Relaxed structures from a DFT study of Te on S's site in free-standing monolayer 1T-HfS2

They can include metastable forms and reference structures, such as a clean host or a free molecule. Learned potentials proposed many of the starting structures, and made any amorphous part.

A slab (Hf36S71Te, charge +2), relaxed in r2SCAN+rVV10:
108
Lattice="21.7999 0 0 -10.8999 18.8793 0 0 0 19" pbc="T T F"
S 19.953 1.11 7.725
S 10.949 16.685 7.735
S 1.85 1.112 7.777
S 5.498 1.081 7.838
S 16.308 1.091 7.838
S 3.719 4.265 7.813
S 18.084 4.273 7.848
S 5.435 13.602 7.837
S 3.597 16.779 7.833
S 7.241 16.755 7.755
S 9.088 1.059 7.896
S 12.699 1.077 7.89
S 0.023 4.158 7.901
S 7.357 4.246 7.859
S 10.942 4.227 7.93
S 1.818 7.341 7.904
S 5.479 7.36 7.891
S 9.138 7.361 7.933
S -0.021 10.479 7.936
S 3.626 10.473 7.894
S 7.292 10.46 7.897
S 12.743 13.512 7.881
S -1.844 13.628 7.943
S 1.786 13.62 7.89
S 9.109 13.56 7.855
S -3.666 16.781 7.928
S -0.031 16.781 7.897
S 14.539 4.232 7.957
S -1.839 7.335 7.974
S 16.36 7.349 8.023
S 12.754 7.358 8.007
S -3.653 10.48 8.006
S 10.941 10.469 7.973
S 14.549 10.481 8.03
S -5.475 13.627 7.997
S -7.333 16.828 7.971
Hf 10.841 18.802 8.918
Hf 19.818 3.227 9.101
Hf 3.709 0.113 9.248
Hf 1.966 3.225 9.185
Hf 12.702 15.505 9.167
Hf 5.419 15.717 9.228
Hf 9.029 15.691 9.203
Hf 7.225 18.848 9.192
Hf 7.305 0.017 9.344
Hf 10.909 0 9.328
Hf 5.539 3.201 9.253
Hf 9.115 3.161 9.339
Hf 0.024 6.299 9.339
Hf 3.682 6.346 9.333
Hf 7.303 6.315 9.341
Hf 1.82 9.446 9.346
Hf 5.46 9.456 9.331
Hf 3.618 12.582 9.309
Hf 7.242 12.575 9.281
Hf 1.799 15.727 9.308
Hf 3.617 18.862 9.271
Hf 12.705 3.147 9.372
Hf 16.286 3.126 9.372
Hf 10.921 6.297 9.411
Hf -1.798 9.449 9.4
Hf 9.084 9.42 9.382
Hf 10.849 12.518 9.407
Hf -3.619 12.599 9.407
Hf -0.002 12.591 9.367
Hf -1.824 15.739 9.357
Hf -5.456 15.755 9.385
Hf -3.642 6.337 9.461
Hf 14.534 6.29 9.463
Hf -5.442 9.434 9.47
Hf 12.722 9.425 9.472
Hf -7.223 12.536 9.482
S 9.106 17.832 10.53
S 7.281 2.125 10.749
S 18.247 2.063 10.656
S 3.745 2.178 10.677
S -1.77 5.102 10.747
S 1.85 5.202 10.732
S 5.478 5.254 10.744
S 5.451 11.556 10.75
S 3.65 14.697 10.718
S 7.267 14.708 10.679
S 10.896 14.751 10.692
S 1.832 17.826 10.743
S 5.479 17.822 10.669
S 10.907 2.086 10.787
S 14.547 2.05 10.782
S 9.082 5.241 10.799
S 16.374 5.194 10.848
S 0.027 8.357 10.803
S 3.646 8.394 10.779
S 7.261 8.4 10.793
S -1.801 11.545 10.832
S 1.83 11.539 10.778
S 9.042 11.559 10.802
S -7.36 14.75 10.786
S -3.653 14.721 10.821
S 0.003 14.699 10.78
S -1.821 17.847 10.782
S -5.502 17.898 10.758
S -9.294 18.425 10.846
S 12.716 5.217 10.853
S -3.597 8.379 10.889
S 10.881 8.388 10.859
S 14.544 8.383 10.904
S -5.43 11.552 10.9
S 12.691 11.558 10.867
Te 0.387 1.677 11.275

A slab (Hf36S71Te, charge +2, net moment 2 μB), relaxed in r2SCAN+rVV10:
108
Lattice="21.7999 0 0 -10.8999 18.8793 0 0 0 19" pbc="T T F"
S 1.815 1.05 7.799
S 19.989 1.051 7.8
S 0.001 4.19 7.8
S 3.729 4.248 7.837
S 18.074 4.248 7.837
S 10.902 16.672 7.837
S 5.479 1.071 7.898
S 16.324 1.071 7.898
S -1.849 7.353 7.898
S 1.852 7.353 7.897
S 0.002 10.49 7.925
S -1.821 13.63 7.941
S 1.825 13.631 7.941
S -7.271 16.745 7.898
S 7.275 16.746 7.897
S -3.629 16.78 7.926
S 0.002 16.788 7.942
S 3.633 16.78 7.926
S 9.094 1.073 7.961
S 12.709 1.073 7.961
S 7.297 4.22 7.98
S 10.902 4.216 8.01
S 14.507 4.22 7.98
S 9.095 7.346 8.036
S 12.708 7.347 8.036
S 5.488 7.352 7.979
S 16.315 7.353 7.98
S -3.657 10.483 7.96
S 3.661 10.483 7.96
S 7.287 10.477 8.009
S 10.902 10.476 8.036
S 14.516 10.477 8.01
S -5.465 13.614 7.96
S 5.468 13.614 7.96
S 9.093 13.597 7.979
S 12.71 13.597 7.98
Hf 1.922 3.206 9.093
Hf 19.88 3.206 9.094
Hf 10.902 18.758 9.093
Hf 0.002 6.319 9.263
Hf -7.24 18.864 9.263
Hf 7.245 18.865 9.263
Hf 5.5 3.147 9.371
Hf 9.099 3.145 9.434
Hf 12.704 3.145 9.434
Hf 16.302 3.147 9.37
Hf -3.657 6.334 9.37
Hf 3.661 6.334 9.37
Hf -5.454 9.451 9.433
Hf -1.813 9.454 9.357
Hf 1.816 9.454 9.357
Hf 5.457 9.452 9.433
Hf -7.257 12.574 9.433
Hf -3.626 12.588 9.388
Hf 0.002 12.591 9.372
Hf 3.629 12.588 9.387
Hf 7.26 12.574 9.432
Hf -9.059 15.688 9.37
Hf -5.433 15.726 9.358
Hf -1.81 15.729 9.372
Hf 1.813 15.729 9.372
Hf 5.436 15.726 9.357
Hf 9.062 15.689 9.37
Hf -3.618 18.868 9.358
Hf 0.002 18.872 9.388
Hf 3.623 18.868 9.358
Hf 7.284 6.301 9.465
Hf 10.902 6.297 9.484
Hf 14.519 6.301 9.465
Hf 9.089 9.436 9.483
Hf 12.714 9.437 9.483
Hf 10.901 12.567 9.465
S 3.552 2.104 10.692
S 18.251 2.104 10.692
S -1.779 5.168 10.692
S 1.783 5.167 10.692
S -9.129 17.898 10.692
S 9.133 17.898 10.692
S 7.238 2.081 10.827
S 14.565 2.081 10.827
S 5.414 5.222 10.825
S 16.389 5.222 10.825
S 0.002 8.344 10.764
S -3.603 8.372 10.827
S 3.606 8.372 10.826
S -1.807 11.526 10.811
S 1.81 11.526 10.811
S -7.266 14.717 10.827
S -3.637 14.695 10.811
S 0.002 14.683 10.81
S 3.64 14.695 10.811
S 7.27 14.717 10.826
S 10.902 14.726 10.825
S -1.828 17.828 10.812
S 1.832 17.828 10.812
S -5.488 17.852 10.765
S 5.491 17.852 10.765
S 10.902 2.078 10.859
S 9.076 5.226 10.896
S 12.728 5.226 10.896
S 7.248 8.391 10.895
S 10.902 8.39 10.921
S 14.555 8.391 10.895
S -5.432 11.546 10.858
S 5.435 11.546 10.858
S 9.074 11.553 10.895
S 12.729 11.553 10.895
Te 0.003 2.095 11.201

A slab (Hf36S71Te, charge +2), relaxed in r2SCAN+rVV10:
108
Lattice="21.7999 0 0 -10.8999 18.8793 0 0 0 19" pbc="T T F"
S 19.992 1.045 7.821
S 1.799 1.059 7.839
S 0.007 4.19 7.82
S 3.703 4.222 7.834
S 1.83 7.355 7.837
S 10.911 16.708 7.834
S 7.262 16.764 7.838
S 5.463 1.067 7.885
S 9.086 1.068 7.927
S 12.708 1.074 7.927
S 16.334 1.072 7.886
S 7.295 4.201 7.928
S 18.1 4.233 7.852
S -1.845 7.344 7.883
S 5.495 7.349 7.884
S -3.66 10.484 7.925
S -0.011 10.493 7.869
S 3.648 10.49 7.865
S 7.296 10.472 7.899
S -5.466 13.623 7.925
S -1.833 13.637 7.895
S 1.812 13.639 7.872
S 5.457 13.623 7.865
S 9.1 13.593 7.884
S 12.726 13.608 7.926
S -7.276 16.762 7.884
S -3.641 16.786 7.899
S -0.01 16.795 7.896
S 3.624 16.789 7.871
S 10.911 4.203 7.969
S 14.523 4.213 7.964
S 9.115 7.332 7.951
S 12.731 7.333 7.991
S 16.328 7.342 7.962
S 10.924 10.466 7.951
S 14.532 10.474 7.967
Hf 19.906 3.191 9.14
Hf 1.886 3.201 9.176
Hf 10.89 18.792 9.178
Hf 5.481 3.161 9.34
Hf 0.021 6.317 9.266
Hf 3.655 6.332 9.287
Hf 5.458 9.45 9.319
Hf -1.806 9.453 9.32
Hf 1.824 9.456 9.287
Hf 0.003 12.592 9.312
Hf 3.634 12.586 9.301
Hf 7.263 12.575 9.319
Hf -5.44 15.727 9.337
Hf -1.813 15.731 9.332
Hf 1.814 15.727 9.313
Hf 5.44 15.718 9.289
Hf 9.062 15.696 9.288
Hf 12.72 15.697 9.339
Hf 7.256 18.85 9.267
Hf -7.247 18.867 9.267
Hf -3.623 18.873 9.339
Hf 3.627 18.863 9.322
Hf 9.092 3.147 9.394
Hf 12.707 3.141 9.408
Hf 16.316 3.137 9.364
Hf -3.641 6.327 9.362
Hf 7.28 6.306 9.373
Hf 10.903 6.297 9.426
Hf 14.527 6.297 9.448
Hf 9.086 9.438 9.377
Hf 12.715 9.436 9.425
Hf -5.45 9.45 9.405
Hf -7.262 12.578 9.392
Hf -3.626 12.588 9.351
Hf 10.895 12.568 9.372
Hf 0.002 18.872 9.353
S 3.588 2.098 10.716
S 18.244 2.089 10.708
S -1.771 5.183 10.706
S 1.83 5.251 10.683
S 0.018 8.376 10.73
S 3.628 8.395 10.738
S 1.82 11.532 10.739
S 3.64 14.683 10.74
S 7.261 14.686 10.739
S 5.472 17.822 10.732
S 9.084 17.815 10.685
S -9.105 17.868 10.716
S 7.243 2.089 10.796
S 10.899 2.076 10.824
S 14.56 2.069 10.805
S 9.071 5.239 10.832
S 16.392 5.221 10.814
S 5.429 5.251 10.765
S -3.595 8.382 10.802
S 7.252 8.4 10.795
S 10.892 8.396 10.847
S -5.432 11.549 10.822
S -1.8 11.534 10.767
S 5.443 11.541 10.753
S 9.069 11.545 10.794
S 12.715 11.55 10.831
S -7.271 14.708 10.795
S -3.633 14.694 10.779
S 0.005 14.681 10.758
S 10.885 14.698 10.764
S -5.478 17.846 10.755
S -1.826 17.825 10.78
S 1.828 17.817 10.769
S 12.721 5.227 10.861
S 14.551 8.397 10.86
Te 0.036 2.076 11.18

A slab (Hf36S71Te), relaxed in r2SCAN+rVV10:
108
Lattice="21.7999 0 0 -10.8999 18.8793 0 0 0 19" pbc="T T F"
S -1.818 13.635 7.746
S 1.818 13.635 7.744
S -0.001 16.782 7.745
S 5.43 1.048 7.805
S 9.076 1.048 7.759
S 12.721 1.048 7.755
S 16.37 1.048 7.798
S 3.628 4.19 7.838
S 7.26 4.191 7.775
S 10.899 4.194 7.754
S 14.539 4.192 7.771
S 18.174 4.191 7.833
S -1.806 7.325 7.798
S 1.807 7.324 7.799
S 5.444 7.337 7.774
S 9.08 7.34 7.755
S 12.719 7.341 7.754
S 16.356 7.339 7.772
S -3.631 10.485 7.757
S 0 10.481 7.757
S 3.631 10.484 7.755
S 7.266 10.489 7.755
S 10.9 10.493 7.756
S 14.534 10.491 7.756
S -5.453 13.641 7.761
S 5.454 13.64 7.756
S 9.085 13.643 7.776
S 12.717 13.644 7.778
S -7.276 16.799 7.807
S -3.641 16.786 7.763
S 3.64 16.785 7.757
S 7.278 16.798 7.8
S 10.902 16.789 7.84
S 1.782 1.069 7.913
S 20.021 1.069 7.909
S 0.001 4.152 7.909
Hf 7.272 -0.002 9.207
Hf 10.9 -0.001 9.186
Hf 14.529 -0.001 9.2
Hf 5.465 3.145 9.246
Hf 9.086 3.147 9.196
Hf 12.713 3.147 9.193
Hf 16.334 3.147 9.238
Hf -3.641 6.306 9.239
Hf 3.643 6.307 9.243
Hf 7.272 6.295 9.203
Hf 10.9 6.294 9.188
Hf 14.529 6.296 9.2
Hf -5.452 9.442 9.195
Hf -1.818 9.444 9.201
Hf 1.818 9.444 9.2
Hf 5.453 9.443 9.195
Hf 9.084 9.439 9.19
Hf 12.716 9.44 9.19
Hf -7.265 12.583 9.199
Hf -3.632 12.587 9.188
Hf 0 12.587 9.182
Hf 3.633 12.587 9.184
Hf 7.266 12.584 9.196
Hf 10.9 12.582 9.206
Hf -9.076 15.72 9.248
Hf -5.447 15.73 9.209
Hf -1.815 15.732 9.185
Hf 1.816 15.732 9.181
Hf 5.447 15.73 9.202
Hf 9.076 15.721 9.245
Hf 1.858 3.172 9.321
Hf 19.94 3.171 9.319
Hf 0.001 6.305 9.274
Hf 10.901 18.832 9.323
Hf -7.256 18.874 9.282
Hf 7.257 18.874 9.274
S 10.901 2.093 10.628
S 14.508 2.09 10.648
S 9.092 5.246 10.633
S 12.71 5.245 10.63
S -3.639 8.417 10.649
S 7.271 8.397 10.632
S 10.9 8.39 10.625
S 14.529 8.396 10.632
S -5.444 11.538 10.631
S -1.814 11.547 10.627
S 1.816 11.548 10.626
S 5.445 11.54 10.628
S 9.08 11.53 10.634
S 12.72 11.529 10.635
S -3.621 14.679 10.631
S 0.001 14.683 10.619
S 3.623 14.68 10.626
S -1.806 17.823 10.63
S 1.809 17.823 10.626
S 3.696 2.091 10.718
S 7.295 2.091 10.654
S 18.103 2.09 10.712
S -1.841 5.303 10.712
S 1.84 5.303 10.714
S 5.472 5.258 10.665
S 16.328 5.256 10.66
S 0 8.425 10.663
S 3.64 8.418 10.65
S -7.247 14.664 10.657
S 7.246 14.665 10.652
S 10.899 14.658 10.668
S -9.045 17.781 10.719
S -5.419 17.813 10.67
S 5.42 17.814 10.663
S 9.043 17.781 10.715
Te -0.001 2.099 11.256

A slab (Hf36S71Te, charge +1, net moment 1 μB), relaxed in r2SCAN+rVV10:
108
Lattice="21.7999 0 0 -10.8999 18.8793 0 0 0 19" pbc="T T F"
S 1.788 1.065 7.846
S 5.449 1.062 7.835
S 9.082 1.062 7.845
S 12.714 1.066 7.845
S 16.347 1.066 7.837
S 20.004 1.053 7.829
S 0.007 4.176 7.828
S 3.677 4.213 7.813
S 18.124 4.22 7.823
S -1.833 7.337 7.835
S 1.822 7.345 7.801
S 5.476 7.345 7.822
S -3.65 10.483 7.844
S -0.008 10.489 7.806
S 3.642 10.487 7.802
S 7.286 10.477 7.824
S -5.462 13.63 7.844
S -1.828 13.637 7.818
S 1.813 13.637 7.802
S 5.456 13.629 7.802
S 9.094 13.61 7.822
S 10.906 16.735 7.814
S -7.278 16.776 7.835
S -3.643 16.787 7.827
S -0.007 16.791 7.818
S 3.63 16.789 7.807
S 7.267 16.776 7.802
S 7.281 4.197 7.852
S 10.909 4.2 7.871
S 14.533 4.204 7.878
S 9.103 7.334 7.86
S 12.728 7.335 7.887
S 16.342 7.337 7.877
S 10.916 10.475 7.86
S 14.533 10.478 7.87
S 12.723 13.622 7.852
Hf 1.881 3.199 9.202
Hf 19.909 3.19 9.164
Hf 0.016 6.315 9.247
Hf 1.822 9.452 9.232
Hf 0.001 12.591 9.242
Hf 3.633 12.586 9.235
Hf 1.813 15.729 9.242
Hf 5.442 15.722 9.234
Hf 10.89 18.799 9.205
Hf -7.253 18.871 9.249
Hf 7.256 18.856 9.249
Hf 9.09 3.148 9.3
Hf 12.707 3.144 9.309
Hf 16.316 3.138 9.309
Hf 5.476 3.155 9.29
Hf -3.641 6.326 9.308
Hf 3.653 6.327 9.253
Hf 7.278 6.302 9.289
Hf 10.902 6.296 9.32
Hf 14.528 6.297 9.341
Hf -5.452 9.449 9.308
Hf 5.457 9.448 9.251
Hf 9.086 9.438 9.288
Hf 12.715 9.437 9.32
Hf -1.809 9.451 9.255
Hf -7.264 12.58 9.3
Hf -3.629 12.589 9.269
Hf 7.264 12.577 9.251
Hf 10.897 12.572 9.289
Hf -5.444 15.73 9.268
Hf -1.815 15.732 9.255
Hf 9.065 15.703 9.253
Hf 12.721 15.704 9.289
Hf -3.627 18.875 9.268
Hf 0 18.874 9.269
Hf 3.627 18.867 9.257
S 3.621 2.098 10.695
S 7.262 2.089 10.724
S 10.899 2.082 10.732
S 14.54 2.075 10.732
S 18.204 2.092 10.687
S -1.794 5.217 10.685
S 9.078 5.241 10.739
S 16.368 5.234 10.744
S 1.833 5.273 10.671
S 5.444 5.255 10.709
S -3.61 8.397 10.731
S 0.012 8.394 10.684
S 3.632 8.406 10.684
S 7.258 8.399 10.714
S 10.895 8.394 10.747
S -5.437 11.546 10.731
S -1.805 11.54 10.694
S 1.818 11.539 10.674
S 5.443 11.541 10.684
S 9.072 11.54 10.714
S 12.716 11.543 10.739
S -7.262 14.692 10.724
S -3.63 14.689 10.702
S 0.003 14.683 10.684
S 3.633 14.682 10.675
S 7.253 14.677 10.685
S 10.888 14.683 10.709
S -9.088 17.839 10.696
S -5.459 17.835 10.701
S -1.82 17.825 10.702
S 1.82 17.819 10.694
S 5.453 17.818 10.685
S 9.066 17.8 10.673
S 12.716 5.233 10.759
S 14.543 8.397 10.758
Te 0.032 2.079 11.199

A slab (Hf36S71Te, charge +2), relaxed in HSE06:
108
Lattice="21.8967 0 0 -10.9484 18.9631 0 0 0 19" pbc="T T F"
S 20.054 1.114 7.714
S 7.28 16.831 7.732
S 11.007 16.769 7.729
S 1.864 1.117 7.785
S 5.517 1.084 7.845
S 16.383 1.091 7.808
S 3.736 4.279 7.812
S 18.155 4.295 7.806
S 9.149 13.622 7.826
S 12.8 13.551 7.838
S 5.459 13.663 7.806
S 3.613 16.851 7.803
S 9.119 1.06 7.888
S 12.75 1.077 7.864
S 0.028 4.17 7.89
S 10.98 4.24 7.91
S 14.595 4.247 7.922
S 7.383 4.259 7.854
S -1.846 7.367 7.942
S 1.828 7.368 7.886
S 5.5 7.386 7.877
S 9.17 7.385 7.911
S -0.02 10.527 7.907
S 3.641 10.517 7.867
S 7.321 10.503 7.869
S 10.983 10.507 7.939
S -1.855 13.692 7.919
S 1.792 13.681 7.861
S -3.689 16.858 7.922
S -0.037 16.854 7.876
S 12.801 7.384 7.974
S 16.426 7.38 7.983
S -3.67 10.527 7.972
S 14.609 10.521 7.993
S -5.5 13.691 7.974
S -7.371 16.912 7.976
Hf 10.893 18.89 8.925
Hf 19.89 3.252 9.062
Hf 12.76 15.542 9.124
Hf 1.976 3.242 9.185
Hf 7.273 12.629 9.245
Hf 5.444 15.786 9.195
Hf 9.072 15.759 9.177
Hf 3.631 18.944 9.236
Hf 7.258 18.933 9.165
Hf 7.335 0.014 9.342
Hf 3.723 0.121 9.259
Hf 16.35 3.139 9.332
Hf 5.563 3.215 9.254
Hf 9.153 3.172 9.327
Hf 12.758 3.158 9.34
Hf 0.019 6.328 9.313
Hf 7.332 6.34 9.326
Hf 3.696 6.376 9.321
Hf 1.826 9.487 9.316
Hf 5.482 9.498 9.303
Hf -0.003 12.646 9.336
Hf 3.633 12.638 9.275
Hf -1.835 15.807 9.337
Hf 1.806 15.795 9.277
Hf 0.006 18.96 9.305
Hf 10.965 6.321 9.383
Hf 14.593 6.315 9.423
Hf -3.666 6.368 9.418
Hf -5.468 9.472 9.427
Hf -1.808 9.491 9.362
Hf 9.12 9.456 9.351
Hf 12.775 9.46 9.434
Hf -7.253 12.578 9.444
Hf 10.894 12.561 9.367
Hf -3.637 12.653 9.375
Hf -5.484 15.821 9.373
S 9.144 17.908 10.509
S 18.321 2.081 10.617
S 7.299 14.77 10.643
S 5.502 17.9 10.633
S 7.316 2.134 10.742
S 14.61 2.058 10.743
S 3.76 2.195 10.679
S -1.793 5.13 10.706
S 1.85 5.234 10.716
S 5.501 5.283 10.733
S 1.837 11.591 10.742
S 5.474 11.61 10.713
S 0.005 14.761 10.749
S 3.668 14.761 10.681
S 10.95 14.802 10.652
S 1.843 17.903 10.709
S 10.959 2.093 10.762
S 12.773 5.238 10.816
S 16.442 5.217 10.802
S 9.124 5.265 10.778
S -3.618 8.416 10.845
S 0.021 8.398 10.768
S 3.659 8.439 10.753
S 7.291 8.441 10.765
S 10.929 8.424 10.824
S -1.811 11.592 10.795
S 9.08 11.606 10.764
S 12.745 11.601 10.825
S -7.401 14.794 10.752
S -3.67 14.777 10.797
S -1.823 17.921 10.764
S -5.526 17.968 10.753
S 14.606 8.416 10.86
S -5.456 11.594 10.86
S -9.346 18.549 10.866
Te 0.4 1.686 11.286

A slab (Hf36S71Te, charge +2), relaxed in HSE06:
108
Lattice="21.8967 0 0 -10.9484 18.9631 0 0 0 19" pbc="T T F"
S -0.062 4.209 7.718
S 3.754 4.215 7.733
S 1.837 7.409 7.745
S 1.789 0.996 7.78
S 7.44 4.271 7.842
S 18.136 4.259 7.816
S -1.876 7.395 7.821
S 5.55 7.393 7.838
S -0.013 10.57 7.817
S 3.67 10.565 7.818
S 12.777 13.597 7.845
S -7.302 16.808 7.835
S 10.934 16.751 7.799
S 16.421 1.082 7.942
S 20.124 1.059 7.886
S 9.165 7.361 7.948
S 16.397 7.362 7.934
S -3.679 10.543 7.874
S 7.337 10.531 7.876
S 10.962 10.487 7.914
S 14.595 10.493 7.914
S -5.479 13.696 7.886
S -1.84 13.728 7.881
S 1.822 13.731 7.867
S 5.485 13.712 7.869
S 9.125 13.666 7.872
S -3.668 16.892 7.917
S -0.011 16.886 7.918
S 3.647 16.881 7.905
S 7.304 16.86 7.879
S 5.39 1.095 7.973
S 9.116 1.084 7.973
S 12.771 1.08 7.972
S 10.968 4.216 7.998
S 14.6 4.212 7.989
S 12.782 7.346 7.981
Hf 1.862 3.252 8.926
Hf 5.696 3.307 9.123
Hf 19.909 3.275 9.071
Hf 0.006 6.376 9.177
Hf 3.663 6.392 9.19
Hf 1.825 9.52 9.21
Hf 12.771 15.699 9.238
Hf 10.953 18.792 9.174
Hf -3.664 6.396 9.346
Hf -5.478 9.498 9.35
Hf -1.816 9.511 9.252
Hf 5.473 9.514 9.257
Hf -3.643 12.642 9.311
Hf 7.29 12.631 9.304
Hf 10.949 12.606 9.321
Hf 14.604 12.613 9.324
Hf -0.002 12.666 9.287
Hf 3.646 12.662 9.282
Hf 9.101 15.737 9.311
Hf -5.468 15.767 9.335
Hf -1.833 15.813 9.337
Hf 1.821 15.807 9.336
Hf 5.471 15.802 9.312
Hf -7.368 18.842 9.252
Hf 7.305 18.945 9.308
Hf 7.278 0.002 9.368
Hf 9.205 3.156 9.448
Hf 12.787 3.163 9.43
Hf 16.378 3.153 9.425
Hf 10.97 6.333 9.442
Hf 14.603 6.331 9.432
Hf 7.343 6.413 9.379
Hf 9.145 9.5 9.358
Hf 12.783 9.47 9.389
Hf 3.651 18.948 9.36
Hf -0.002 18.95 9.374
S 1.836 5.251 10.519
S -1.762 5.218 10.629
S 0.023 8.412 10.648
S 18.386 2.146 10.71
S 5.43 5.238 10.66
S 3.633 8.421 10.657
S -1.81 11.583 10.719
S 1.825 11.573 10.692
S 5.459 11.584 10.72
S -7.316 14.726 10.732
S 3.656 14.744 10.744
S 7.298 14.741 10.749
S 10.95 14.722 10.722
S -9.146 17.768 10.666
S -5.552 17.928 10.746
S 9.168 17.904 10.707
S 14.625 2.086 10.847
S 7.209 2.174 10.751
S 9.101 5.286 10.833
S 16.476 5.275 10.813
S -3.601 8.445 10.757
S 10.944 8.45 10.831
S 14.622 8.446 10.825
S 7.264 8.46 10.775
S -5.458 11.592 10.766
S 9.112 11.594 10.767
S 12.776 11.595 10.777
S -3.66 14.749 10.763
S -0.006 14.746 10.752
S -1.859 17.918 10.794
S 1.83 17.9 10.794
S 5.514 17.909 10.764
S 2.983 1.979 10.863
S 10.955 2.089 10.862
S 12.789 5.266 10.867
Te 0.561 1.963 11.282

A slab (Hf36S71Te, charge +1, net moment 1 μB), relaxed in HSE06:
108
Lattice="21.8967 0 0 -10.9484 18.9631 0 0 0 19" pbc="T T F"
S 20.097 1.047 7.805
S 1.796 1.069 7.845
S 16.413 1.071 7.841
S 0.017 4.199 7.802
S 3.712 4.239 7.817
S 18.182 4.252 7.792
S -1.844 7.377 7.839
S 1.838 7.385 7.808
S 5.506 7.381 7.844
S -0.006 10.542 7.829
S 3.659 10.537 7.826
S 7.317 10.523 7.848
S 1.819 13.699 7.833
S 5.478 13.686 7.825
S 9.133 13.664 7.84
S 7.297 16.841 7.807
S 10.958 16.79 7.816
S 3.641 16.859 7.828
S 5.477 1.071 7.862
S 9.12 1.066 7.877
S 12.765 1.068 7.866
S 7.312 4.214 7.881
S 10.953 4.218 7.892
S 14.596 4.221 7.888
S 9.141 7.367 7.883
S 12.781 7.368 7.903
S 16.413 7.373 7.886
S -3.666 10.536 7.865
S 10.962 10.521 7.881
S 14.596 10.528 7.889
S -5.485 13.693 7.874
S -1.836 13.701 7.852
S 12.78 13.681 7.876
S -7.31 16.845 7.858
S -3.658 16.862 7.862
S -0.01 16.865 7.853
Hf 19.971 3.221 9.078
Hf 1.904 3.226 9.172
Hf 0.015 6.346 9.235
Hf 1.83 9.497 9.248
Hf 5.465 15.79 9.247
Hf 7.287 18.937 9.234
Hf 10.934 18.862 9.178
Hf 5.506 3.172 9.316
Hf 9.131 3.162 9.325
Hf 12.76 3.158 9.321
Hf 16.381 3.15 9.312
Hf 7.311 6.332 9.313
Hf 10.951 6.324 9.336
Hf 14.592 6.325 9.345
Hf -3.661 6.365 9.309
Hf 3.67 6.362 9.263
Hf -5.479 9.494 9.319
Hf -1.816 9.497 9.265
Hf 5.483 9.491 9.272
Hf 9.127 9.479 9.308
Hf 12.772 9.478 9.334
Hf -3.646 12.646 9.295
Hf 0 12.649 9.271
Hf 3.648 12.643 9.259
Hf 7.295 12.63 9.27
Hf 10.945 12.626 9.308
Hf 14.6 12.634 9.321
Hf -5.469 15.8 9.295
Hf -1.825 15.803 9.289
Hf 1.82 15.799 9.27
Hf 9.101 15.765 9.26
Hf 12.779 15.768 9.31
Hf 3.642 18.949 9.266
Hf -7.288 18.955 9.253
Hf -3.646 18.959 9.297
Hf -0.002 18.958 9.296
S -1.795 5.204 10.649
S 3.608 2.114 10.695
S 7.29 2.102 10.748
S 14.613 2.086 10.737
S 18.323 2.113 10.651
S 1.834 5.289 10.657
S 5.462 5.282 10.724
S 16.448 5.254 10.74
S -3.624 8.427 10.735
S 0.01 8.419 10.684
S 3.645 8.441 10.697
S 7.29 8.438 10.732
S -5.463 11.592 10.748
S -1.815 11.585 10.712
S 1.827 11.586 10.694
S 5.468 11.593 10.702
S 9.111 11.592 10.73
S 0.004 14.748 10.711
S 3.654 14.75 10.693
S 7.287 14.746 10.695
S -7.299 14.757 10.744
S -3.65 14.754 10.728
S 10.931 14.751 10.719
S -9.146 17.933 10.694
S -5.496 17.921 10.718
S -1.829 17.908 10.729
S 1.834 17.903 10.712
S 5.489 17.906 10.684
S 9.109 17.888 10.657
S 10.952 2.095 10.75
S 9.12 5.267 10.757
S 12.778 5.257 10.766
S 10.944 8.431 10.76
S 14.609 8.43 10.765
S 12.771 11.592 10.753
Te 0.054 2.073 11.208
